Relaxed surfaces of Ca7NbSi2N9 (P-1)

Miller indices refer to the conventional cell with roughly a = 6.0 Å, b = 5.9 Å, c = 17.8 Å, alpha = 98.6°, beta = 82.4°, gamma = 120.5°. A slab's termination, or an adsorbate's site, needn't be the most stable one. Unless it was free, the lattice is the bulk crystal's, which may come from another functional.

A (101) slab (42 Ca, 54 N, 6 Nb and 12 Si atoms), relaxed in r2SCAN with the first 46 atoms held:
114
Lattice="5.7883 0 0 -0.9137 18.2808 0 0 0 29.9043" pbc="T T F"
Ca 1.928 2.782 11.838
Ca 3.966 12.142 11.794
N 3.702 1.185 12.042
Ca 0 0 12.471
Ca 2.437 9.14 12.471
N 1.172 17.095 12.901
Ca 0.908 6.139 13.149
Ca 2.947 15.499 13.105
N 2.941 4.443 13.238
Ca 4.689 2.902 13.47
N 4.01 7.1 13.637
Ca 1.407 12.569 13.643
N 3.574 10.834 13.739
N 0.847 1.59 14.068
N 4.642 13.53 14.127
Nb 2.818 0.113 14.22
Ca 5.272 9.152 14.25
Si 3.897 5.446 14.29
N 3.663 17.503 14.497
N 1.533 8.15 14.644
N 5.446 4.811 14.714
Si 4.51 11.847 14.783
Ca 0.077 15.797 14.81
Ca 1.702 3.562 15.095
Si 3.056 7.511 15.121
N 2.12 14.548 15.19
N 0.245 11.208 15.26
N 3.903 1.855 15.408
Si 3.67 13.913 15.614
Nb 5.662 0.965 15.684
Ca 2.294 10.207 15.655
N 2.925 5.828 15.777
N 0.931 17.768 15.836
N 3.992 8.525 16.166
Ca 0.371 6.789 16.261
N 3.556 12.258 16.267
Ca 2.877 16.457 16.435
N 4.626 14.916 16.666
Ca 4.619 3.86 16.8
Ca 0.87 13.219 16.756
N 0.606 2.263 17.003
Ca 2.692 1.078 17.433
Ca 5.129 10.218 17.433
N 3.864 18.173 17.862
Ca 3.6 7.217 18.11
Ca -0.15 16.576 18.066
Ca 0.179 7.825 7.711
N 0.427 3.32 8.227
N 4.342 15.95 8.217
Ca 4.477 4.814 8.29
Ca 0.43 14.808 8.317
Ca 2.092 1.707 8.39
N 1.443 6.071 8.636
N 0.993 9.657 8.642
Ca 4.982 11.517 8.774
N 1.883 12.457 9.078
Si 1.405 4.337 9.167
N 3.951 0.334 9.253
Ca 2.757 8.052 9.291
Nb 4.729 17.266 9.476
N 2.955 3.717 9.605
N 4.786 7.021 9.572
Si 1.948 10.776 9.605
Ca 3.186 14.633 9.766
N 0.887 16.454 9.782
Ca 4.925 2.252 10.025
N 3.506 10.178 10.068
Si 0.523 6.385 10.154
N -0.53 13.397 10.194
N 1.151 0.848 10.401
Si 1.036 12.775 10.622
N 0.417 4.737 10.737
Ca -0.286 9.11 10.664
Nb 1.918 18.077 10.723
N 0.96 11.066 11.147
N 3.933 16.523 11.073
N 1.403 7.445 11.186
Ca 3.505 5.63 11.261
Ca 0.159 15.29 11.573
N 1.962 13.739 11.703
N -0.145 5.506 18.16
Ca 1.598 4.043 18.33
N 0.806 8.178 18.595
N 0.43 11.898 18.672
Ca 4.265 13.612 18.671
N 3.57 2.781 18.854
N 1.253 14.716 19.02
Nb 5.576 1.222 19.056
Si 0.797 6.541 19.2
Ca 2.115 10.346 19.382
N 1.516 0.368 19.493
N 2.367 5.881 19.626
Si 1.315 13 19.688
N 4.073 9.087 19.782
Ca 2.645 16.961 19.913
Ca 4.434 4.783 20.072
N 2.895 12.471 20.128
Si -0.152 8.517 20.218
N 4.594 15.738 20.305
Nb 2.738 2.075 20.406
N 0.808 2.982 20.394
Si 0.367 15.03 20.631
N 4.475 0.802 20.725
N -0.021 6.774 20.751
Ca 5.016 11.286 20.848
N 0.83 9.532 21.144
N 0.294 13.377 21.087
Ca 2.541 8.019 21.186
Ca 1.564 4.865 21.52
Ca -0.327 17.49 21.489
Ca 3.048 14.293 21.618
N 1.366 16.046 21.596
N 3.339 3.343 21.768
Ca 5.247 2.311 22.172
